Relaxed structures from a DFT study of CoCp(CO) adsorbed on Co/Si-terminated CoSi2(110)

They can include metastable forms and reference structures, such as a clean host or a free molecule. Learned potentials proposed many of the starting structures, and made any amorphous part.

A slab (C6Co31H5OSi60), relaxed in rev-vdW-DF2 with the first 54 atoms held:
103
Lattice="11.3475 0 0 -3.7825 10.6985 0 0 0 25" pbc="T T F"
Co 0 0 6
Si 6.935 0.446 6
Si 9.456 1.337 6
Co 5.043 1.783 6
Si 0.63 2.229 6
Si 3.152 3.12 6
Co -1.261 3.566 6
Si 5.674 4.012 6
Si 8.195 4.904 6
Co 3.783 5.349 6
Si -0.63 5.795 6
Si 1.891 6.687 6
Co -2.522 7.132 6
Si 4.413 7.578 6
Si 6.935 8.47 6
Co 2.522 8.915 6
Si -1.891 9.361 6
Si 0.63 10.253 6
Si 1.261 0.446 7.891
Co 8.195 0.892 7.891
Si 3.783 1.337 7.891
Si 6.304 2.229 7.891
Co 1.891 2.675 7.891
Si 8.826 3.12 7.891
Si 0 4.012 7.891
Co 6.935 4.458 7.891
Si 2.522 4.904 7.891
Si 5.043 5.795 7.891
Co 0.63 6.241 7.891
Si 7.565 6.687 7.891
Si -1.261 7.578 7.891
Co 5.674 8.024 7.891
Si 1.261 8.47 7.891
Si 3.782 9.361 7.891
Co -0.63 9.807 7.891
Si 6.304 10.253 7.891
Co 0 0 9.783
Si 6.935 0.446 9.783
Si 9.456 1.337 9.783
Co 5.043 1.783 9.783
Si 0.63 2.229 9.783
Si 3.152 3.12 9.783
Co -1.261 3.566 9.783
Si 5.674 4.012 9.783
Si 8.195 4.904 9.783
Co 3.783 5.349 9.783
Si -0.63 5.795 9.783
Si 1.891 6.687 9.783
Co -2.522 7.132 9.783
Si 4.413 7.578 9.783
Si 6.935 8.47 9.783
Co 2.522 8.915 9.783
Si -1.891 9.361 9.783
Si 0.63 10.253 9.783
Co 8.204 0.89 11.631
Co 1.884 2.664 11.623
Co 6.922 4.454 11.624
Co 0.649 6.246 11.635
Si 1.23 0.442 11.714
Si 3.796 1.351 11.704
Si 6.297 2.221 11.699
Si 8.83 3.128 11.675
Si -0.005 4.012 11.675
Si 2.536 4.889 11.698
Si 5.027 5.789 11.698
Si 7.588 6.681 11.697
Si -1.273 7.565 11.692
Co 5.681 8.026 11.682
Si 1.273 8.48 11.696
Si 3.771 9.362 11.699
Co -0.644 9.812 11.687
Si 6.326 10.26 11.709
Si 9.442 1.371 13.525
Si 0.631 2.27 13.536
Co -1.268 3.587 13.539
Si 5.699 4.029 13.534
Si 8.177 4.883 13.495
Si -0.618 5.794 13.484
Si 1.898 6.686 13.527
Si 0.66 10.269 13.539
Si 6.967 0.469 13.551
Co 5.048 1.799 13.581
Si 3.097 3.087 13.563
Co 3.78 5.319 13.576
Co -2.515 7.121 13.594
Si 4.389 7.551 13.551
Si 6.883 8.429 13.551
Co 2.527 8.924 13.573
Si -1.832 9.359 13.554
Co 11.34 0.004 13.68
Co 8.165 8.969 15.373
C -0.074 0.218 15.488
H -2.202 6.258 15.901
C 8.791 7.202 16.305
O -0.301 0.876 16.44
H 6.573 6.867 16.491
H -0.654 8.372 16.583
C 7.436 7.501 16.682
C -1.729 8.297 16.73
C 7.431 8.765 17.323
C -2.564 9.257 17.354
H 6.557 9.289 17.702
H -2.25 10.215 17.758

A slab (C6Co31H5OSi60), relaxed in rev-vdW-DF2 with the first 54 atoms held:
103
Lattice="11.3475 0 0 -3.7825 10.6985 0 0 0 25" pbc="T T F"
Co 0 0 6
Si 6.935 0.446 6
Si 9.456 1.337 6
Co 5.043 1.783 6
Si 0.63 2.229 6
Si 3.152 3.12 6
Co -1.261 3.566 6
Si 5.674 4.012 6
Si 8.195 4.904 6
Co 3.783 5.349 6
Si -0.63 5.795 6
Si 1.891 6.687 6
Co -2.522 7.132 6
Si 4.413 7.578 6
Si 6.935 8.47 6
Co 2.522 8.915 6
Si -1.891 9.361 6
Si 0.63 10.253 6
Si 1.261 0.446 7.891
Co 8.195 0.892 7.891
Si 3.783 1.337 7.891
Si 6.304 2.229 7.891
Co 1.891 2.675 7.891
Si 8.826 3.12 7.891
Si 0 4.012 7.891
Co 6.935 4.458 7.891
Si 2.522 4.904 7.891
Si 5.043 5.795 7.891
Co 0.63 6.241 7.891
Si 7.565 6.687 7.891
Si -1.261 7.578 7.891
Co 5.674 8.024 7.891
Si 1.261 8.47 7.891
Si 3.782 9.361 7.891
Co -0.63 9.807 7.891
Si 6.304 10.253 7.891
Co 0 0 9.783
Si 6.935 0.446 9.783
Si 9.456 1.337 9.783
Co 5.043 1.783 9.783
Si 0.63 2.229 9.783
Si 3.152 3.12 9.783
Co -1.261 3.566 9.783
Si 5.674 4.012 9.783
Si 8.195 4.904 9.783
Co 3.783 5.349 9.783
Si -0.63 5.795 9.783
Si 1.891 6.687 9.783
Co -2.522 7.132 9.783
Si 4.413 7.578 9.783
Si 6.935 8.47 9.783
Co 2.522 8.915 9.783
Si -1.891 9.361 9.783
Si 0.63 10.253 9.783
Si 1.319 0.484 11.594
Co 1.89 2.702 11.613
Co 0.633 6.246 11.613
Co -0.619 9.807 11.623
Si 3.789 1.348 11.703
Si 6.296 2.235 11.695
Si 8.826 3.147 11.668
Si 0 4.018 11.676
Co 6.929 4.461 11.651
Si 2.529 4.915 11.701
Si 5.019 5.779 11.703
Si 7.605 6.667 11.692
Si -1.273 7.576 11.708
Co 5.668 8.021 11.692
Si 1.264 8.467 11.7
Si 3.762 9.347 11.695
Si 6.335 10.252 11.686
Co 8.223 0.887 11.78
Si 6.793 0.398 13.462
Si 9.592 1.382 13.548
Co -1.237 3.583 13.533
Si 5.666 4.013 13.521
Si 8.228 4.895 13.522
Si -0.589 5.808 13.522
Si 4.337 7.546 13.518
Si 6.929 8.34 13.469
Co -3.61 10.652 13.491
Co 5.009 1.802 13.573
Si 0.67 2.248 13.557
Si 3.071 3.1 13.562
Co 3.766 5.326 13.591
Si 1.832 6.643 13.56
Co -2.491 7.148 13.623
Co 2.487 8.885 13.57
Si 0.571 10.229 13.604
Si -1.738 9.35 13.655
C 6.707 10.479 14.942
O 9.445 0.405 15.284
Co 7.826 9.077 15.388
H -2.185 6.596 16.159
C 8.674 7.505 16.505
H 6.507 6.905 16.625
H -0.953 8.936 16.736
C 7.276 7.656 16.79
C -2.015 8.734 16.853
C 7.078 8.973 17.296
C -2.991 9.637 17.342
H 6.124 9.408 17.585
H -2.814 10.66 17.665

A slab (C6Co31H5OSi60), relaxed in rev-vdW-DF2 with the first 54 atoms held:
103
Lattice="11.3475 0 0 -3.7825 10.6985 0 0 0 25" pbc="T T F"
Co 0 0 6
Si 6.935 0.446 6
Si 9.456 1.337 6
Co 5.043 1.783 6
Si 0.63 2.229 6
Si 3.152 3.12 6
Co -1.261 3.566 6
Si 5.674 4.012 6
Si 8.195 4.904 6
Co 3.783 5.349 6
Si -0.63 5.795 6
Si 1.891 6.687 6
Co -2.522 7.132 6
Si 4.413 7.578 6
Si 6.935 8.47 6
Co 2.522 8.915 6
Si -1.891 9.361 6
Si 0.63 10.253 6
Si 1.261 0.446 7.891
Co 8.195 0.892 7.891
Si 3.783 1.337 7.891
Si 6.304 2.229 7.891
Co 1.891 2.675 7.891
Si 8.826 3.12 7.891
Si 0 4.012 7.891
Co 6.935 4.458 7.891
Si 2.522 4.904 7.891
Si 5.043 5.795 7.891
Co 0.63 6.241 7.891
Si 7.565 6.687 7.891
Si -1.261 7.578 7.891
Co 5.674 8.024 7.891
Si 1.261 8.47 7.891
Si 3.782 9.361 7.891
Co -0.63 9.807 7.891
Si 6.304 10.253 7.891
Co 0 0 9.783
Si 6.935 0.446 9.783
Si 9.456 1.337 9.783
Co 5.043 1.783 9.783
Si 0.63 2.229 9.783
Si 3.152 3.12 9.783
Co -1.261 3.566 9.783
Si 5.674 4.012 9.783
Si 8.195 4.904 9.783
Co 3.783 5.349 9.783
Si -0.63 5.795 9.783
Si 1.891 6.687 9.783
Co -2.522 7.132 9.783
Si 4.413 7.578 9.783
Si 6.935 8.47 9.783
Co 2.522 8.915 9.783
Si -1.891 9.361 9.783
Si 0.63 10.253 9.783
Co 6.917 4.452 11.634
Co 0.644 6.245 11.625
Co 5.681 8.035 11.622
Co -0.64 9.809 11.633
Si 1.238 0.44 11.71
Co 8.208 0.887 11.685
Si 3.794 1.337 11.699
Si 6.292 2.219 11.696
Co 1.884 2.672 11.682
Si 8.839 3.135 11.692
Si -0.021 4.017 11.696
Si 2.539 4.909 11.699
Si 5.03 5.81 11.698
Si 7.57 6.686 11.675
Si -1.265 7.571 11.675
Si 1.268 8.479 11.698
Si 3.769 9.348 11.704
Si 6.335 10.256 11.714
Si 6.906 0.431 13.54
Si 5.669 4.013 13.527
Si 8.184 4.903 13.487
Si -0.615 5.816 13.491
Si 1.871 6.671 13.531
Co -2.515 7.112 13.538
Si 6.931 8.427 13.535
Si -1.882 9.328 13.525
Si 0.601 10.231 13.549
Si 9.395 1.341 13.552
Co 5.039 1.776 13.574
Si 0.685 2.268 13.558
Si 3.174 3.147 13.553
Co -1.264 3.578 13.594
Co 3.786 5.378 13.576
Si 4.469 7.611 13.564
Co 2.518 8.901 13.581
Co -3.779 10.694 13.68
Co 10.734 1.726 15.373
C 7.601 10.466 15.488
H -1.492 4.47 15.904
C -1.192 3.508 16.309
O 7.802 9.8 16.439
H 8.198 2.416 16.509
H 1.032 3.746 16.57
C 9.27 2.443 16.693
C 0.137 3.148 16.724
C 10.044 1.44 17.329
C 0.068 1.878 17.349
H 9.676 0.491 17.71
H 0.906 1.313 17.748

A slab (C6Co31H5OSi60), relaxed in rev-vdW-DF2 with the first 54 atoms held:
103
Lattice="11.3475 0 0 -3.7825 10.6985 0 0 0 25" pbc="T T F"
Co 0 0 6
Si 6.935 0.446 6
Si 9.456 1.337 6
Co 5.043 1.783 6
Si 0.63 2.229 6
Si 3.152 3.12 6
Co -1.261 3.566 6
Si 5.674 4.012 6
Si 8.195 4.904 6
Co 3.783 5.349 6
Si -0.63 5.795 6
Si 1.891 6.687 6
Co -2.522 7.132 6
Si 4.413 7.578 6
Si 6.935 8.47 6
Co 2.522 8.915 6
Si -1.891 9.361 6
Si 0.63 10.253 6
Si 1.261 0.446 7.891
Co 8.195 0.892 7.891
Si 3.783 1.337 7.891
Si 6.304 2.229 7.891
Co 1.891 2.675 7.891
Si 8.826 3.12 7.891
Si 0 4.012 7.891
Co 6.935 4.458 7.891
Si 2.522 4.904 7.891
Si 5.043 5.795 7.891
Co 0.63 6.241 7.891
Si 7.565 6.687 7.891
Si -1.261 7.578 7.891
Co 5.674 8.024 7.891
Si 1.261 8.47 7.891
Si 3.782 9.361 7.891
Co -0.63 9.807 7.891
Si 6.304 10.253 7.891
Co 0 0 9.783
Si 6.935 0.446 9.783
Si 9.456 1.337 9.783
Co 5.043 1.783 9.783
Si 0.63 2.229 9.783
Si 3.152 3.12 9.783
Co -1.261 3.566 9.783
Si 5.674 4.012 9.783
Si 8.195 4.904 9.783
Co 3.783 5.349 9.783
Si -0.63 5.795 9.783
Si 1.891 6.687 9.783
Co -2.522 7.132 9.783
Si 4.413 7.578 9.783
Si 6.935 8.47 9.783
Co 2.522 8.915 9.783
Si -1.891 9.361 9.783
Si 0.63 10.253 9.783
Co 8.199 0.896 11.614
Co 1.891 2.699 11.623
Co 6.923 4.476 11.607
Si 1.242 0.466 11.694
Si 3.785 1.35 11.658
Si 6.302 2.232 11.662
Si 8.826 3.131 11.699
Si -0.021 4.006 11.697
Co 0.664 6.24 11.694
Si 7.569 6.698 11.694
Si -1.267 7.562 11.69
Co 5.644 8.012 11.653
Si 1.281 8.489 11.696
Si 3.76 9.374 11.707
Co -0.637 9.804 11.677
Si 6.308 10.248 11.699
Si 2.584 4.909 11.767
Si 4.996 5.776 11.772
Si 6.959 0.514 13.531
Co 5.043 1.817 13.527
Si 3.125 3.056 13.504
Si 5.763 4.003 13.517
Si -0.671 5.775 13.533
Si 1.869 6.667 13.517
Si -1.955 9.348 13.498
Si 0.684 10.311 13.472
Co 11.328 0.025 13.564
Si 9.382 1.316 13.56
Si 0.663 2.246 13.559
Co 10.081 3.549 13.572
Si 8.141 4.867 13.571
Co 8.819 7.119 13.563
Si 4.541 7.599 13.576
Si 6.915 8.473 13.585
Co 2.525 8.967 13.65
Co 3.821 5.262 13.88
Co 3.093 7.314 15.277
C 2.532 9.009 15.645
C 3.175 4.77 15.939
H 2.861 3.728 15.983
H 5.394 4.543 16.026
C 4.534 5.209 15.951
O 2.292 9.769 16.514
C 2.373 5.83 16.571
C 4.545 6.538 16.586
H 1.309 5.737 16.784
H 5.454 7.094 16.807
C 3.26 6.784 17.164
H 3.001 7.563 17.878

A slab (C6Co31H5OSi60), relaxed in rev-vdW-DF2 with the first 54 atoms held:
103
Lattice="11.3475 0 0 -3.7825 10.6985 0 0 0 25" pbc="T T F"
Co 0 0 6
Si 6.935 0.446 6
Si 9.456 1.337 6
Co 5.043 1.783 6
Si 0.63 2.229 6
Si 3.152 3.12 6
Co -1.261 3.566 6
Si 5.674 4.012 6
Si 8.195 4.904 6
Co 3.783 5.349 6
Si -0.63 5.795 6
Si 1.891 6.687 6
Co -2.522 7.132 6
Si 4.413 7.578 6
Si 6.935 8.47 6
Co 2.522 8.915 6
Si -1.891 9.361 6
Si 0.63 10.253 6
Si 1.261 0.446 7.891
Co 8.195 0.892 7.891
Si 3.783 1.337 7.891
Si 6.304 2.229 7.891
Co 1.891 2.675 7.891
Si 8.826 3.12 7.891
Si 0 4.012 7.891
Co 6.935 4.458 7.891
Si 2.522 4.904 7.891
Si 5.043 5.795 7.891
Co 0.63 6.241 7.891
Si 7.565 6.687 7.891
Si -1.261 7.578 7.891
Co 5.674 8.024 7.891
Si 1.261 8.47 7.891
Si 3.782 9.361 7.891
Co -0.63 9.807 7.891
Si 6.304 10.253 7.891
Co 0 0 9.783
Si 6.935 0.446 9.783
Si 9.456 1.337 9.783
Co 5.043 1.783 9.783
Si 0.63 2.229 9.783
Si 3.152 3.12 9.783
Co -1.261 3.566 9.783
Si 5.674 4.012 9.783
Si 8.195 4.904 9.783
Co 3.783 5.349 9.783
Si -0.63 5.795 9.783
Si 1.891 6.687 9.783
Co -2.522 7.132 9.783
Si 4.413 7.578 9.783
Si 6.935 8.47 9.783
Co 2.522 8.915 9.783
Si -1.891 9.361 9.783
Si 0.63 10.253 9.783
Co 8.203 0.891 11.624
Co 1.883 2.661 11.629
Co 6.922 4.454 11.621
Co 0.649 6.246 11.639
Si 1.228 0.441 11.714
Si 3.797 1.351 11.703
Si 6.297 2.221 11.699
Si 8.829 3.128 11.675
Si -0.006 4.011 11.675
Si 2.536 4.888 11.698
Si 5.027 5.791 11.699
Si 7.586 6.682 11.697
Si -1.274 7.564 11.691
Co 5.682 8.027 11.674
Si 1.276 8.478 11.695
Si 3.773 9.361 11.7
Co -0.642 9.811 11.694
Si 6.324 10.258 11.71
Si 9.432 1.368 13.527
Si 0.623 2.264 13.535
Co 10.077 3.585 13.538
Si 5.705 4.032 13.536
Si 8.171 4.881 13.5
Si -0.628 5.79 13.478
Si 1.908 6.69 13.522
Si -1.853 9.357 13.537
Si 0.675 10.274 13.529
Si 6.978 0.472 13.557
Co 5.05 1.8 13.581
Si 3.105 3.09 13.559
Co 3.782 5.32 13.575
Co 8.827 7.12 13.593
Si 4.404 7.555 13.562
Si 6.863 8.415 13.571
Co 2.531 8.923 13.573
Co 11.332 0 13.68
Co -3.168 8.971 15.372
C 11.238 0.206 15.488
H -2.159 6.272 15.903
C -2.508 7.218 16.307
O 10.99 0.855 16.44
H -0.606 8.403 16.523
H 6.629 6.872 16.553
C 7.493 7.512 16.716
C -1.676 8.323 16.698
C 7.497 8.782 17.344
C -2.502 9.286 17.332
H 6.631 9.305 17.74
H -2.181 10.249 17.717
